Relaxed structures: K2LiTiCl6

In K2LiTiCl6, every K atom was replaced by Na, Cs or Tl. Each began in the structure of K2LiTiCl6, and the atoms and the lattice relaxed within its symmetry.

K2LiTiCl6 (P-3m1), spin-polarized, unstable to distortion according to a learned potential, relaxed in HSE06:
{"group": "P-3m1", "cell": {"a": 7.048, "c": 6.07}, "sites": [["Cl", "6i", 0.1605, 0.3209, 0.266], ["K", "2d", "1/3", "2/3", 0.7028], ["Li", "1a", 0, 0, 0], ["Ti", "1b", 0, 0, 0.5]]}

K2LiTiCl6 (P-3m1), spin-polarized, unstable to distortion according to a learned potential, relaxed in PBEsol:
{"group": "P-3m1", "cell": {"a": 6.86, "c": 5.96}, "sites": [["Cl", "6i", 0.1632, 0.3265, 0.2632], ["K", "2d", "1/3", "2/3", 0.7135], ["Li", "1a", 0, 0, 0], ["Ti", "1b", 0, 0, 0.5]]}

K2LiTiCl6 (P-3m1), spin-polarized, unstable to distortion according to a learned potential, relaxed in r2SCAN:
{"group": "P-3m1", "cell": {"a": 6.962, "c": 5.969}, "sites": [["Cl", "6i", 0.1632, 0.3264, 0.2637], ["K", "2d", "1/3", "2/3", 0.7195], ["Li", "1a", 0, 0, 0], ["Ti", "1b", 0, 0, 0.5]]}

Na2LiTiCl6 (P-3m1), spin-polarized, unstable to distortion according to a learned potential, relaxed in PBEsol:
{"group": "P-3m1", "cell": {"a": 6.822, "c": 6.058}, "sites": [["Cl", "6i", 0.1637, 0.3274, 0.2672], ["Li", "1a", 0, 0, 0], ["Na", "2d", "1/3", "2/3", 0.5987], ["Ti", "1b", 0, 0, 0.5]]}

Na2LiTiCl6 (P-3m1), spin-polarized, unstable to distortion according to a learned potential, relaxed in r2SCAN:
{"group": "P-3m1", "cell": {"a": 6.957, "c": 6.104}, "sites": [["Cl", "6i", 0.1627, 0.3254, 0.2684], ["Li", "1a", 0, 0, 0], ["Na", "2d", "1/3", "2/3", 0.5832], ["Ti", "1b", 0, 0, 0.5]]}

Cs2LiTiCl6 (P-3m1), spin-polarized, relaxed in PBEsol:
{"group": "P-3m1", "cell": {"a": 7.162, "c": 5.998}, "sites": [["Cl", "6i", 0.157, 0.314, 0.2642], ["Cs", "2d", "1/3", "2/3", 0.7502], ["Li", "1a", 0, 0, 0], ["Ti", "1b", 0, 0, 0.5]]}

Cs2LiTiCl6 (P-3m1), spin-polarized, relaxed in r2SCAN:
{"group": "P-3m1", "cell": {"a": 7.294, "c": 6.044}, "sites": [["Cl", "6i", 0.1563, 0.3125, 0.2652], ["Cs", "2d", "1/3", "2/3", 0.7547], ["Li", "1a", 0, 0, 0], ["Ti", "1b", 0, 0, 0.5]]}

Tl2LiTiCl6 (P-3m1), spin-polarized, relaxed in PBEsol:
{"group": "P-3m1", "cell": {"a": 6.866, "c": 5.977}, "sites": [["Cl", "6i", 0.1632, 0.3264, 0.2653], ["Li", "1a", 0, 0, 0], ["Ti", "1b", 0, 0, 0.5], ["Tl", "2d", "1/3", "2/3", 0.6915]]}

Tl2LiTiCl6 (P-3m1), spin-polarized, relaxed in r2SCAN:
{"group": "P-3m1", "cell": {"a": 6.995, "c": 5.994}, "sites": [["Cl", "6i", 0.1625, 0.3251, 0.2653], ["Li", "1a", 0, 0, 0], ["Ti", "1b", 0, 0, 0.5], ["Tl", "2d", "1/3", "2/3", 0.7048]]}

Tl2LiTiCl6 (P-3m1), held on the lattice of K2LiTiCl6, spin-polarized, relaxed in HSE06:
{"group": "P-3m1", "cell": {"a": 7.049, "c": 6.071}, "sites": [["Cl", "6i", 0.1604, 0.3208, 0.2666], ["Li", "1a", 0, 0, 0], ["Ti", "1b", 0, 0, 0.5], ["Tl", "2d", "1/3", "2/3", 0.6974]]}

Tl2LiTiCl6 (P-3m1), held on the lattice of K2LiTiCl6, spin-polarized, relaxed in PBEsol:
{"group": "P-3m1", "cell": {"a": 6.859, "c": 5.961}, "sites": [["Cl", "6i", 0.1634, 0.3268, 0.2649], ["Li", "1a", 0, 0, 0], ["Ti", "1b", 0, 0, 0.5], ["Tl", "2d", "1/3", "2/3", 0.6939]]}

Tl2LiTiCl6 (P-3m1), held on the lattice of K2LiTiCl6, spin-polarized, relaxed in r2SCAN:
{"group": "P-3m1", "cell": {"a": 6.962, "c": 5.968}, "sites": [["Cl", "6i", 0.1632, 0.3264, 0.2645], ["Li", "1a", 0, 0, 0], ["Ti", "1b", 0, 0, 0.5], ["Tl", "2d", "1/3", "2/3", 0.711]]}
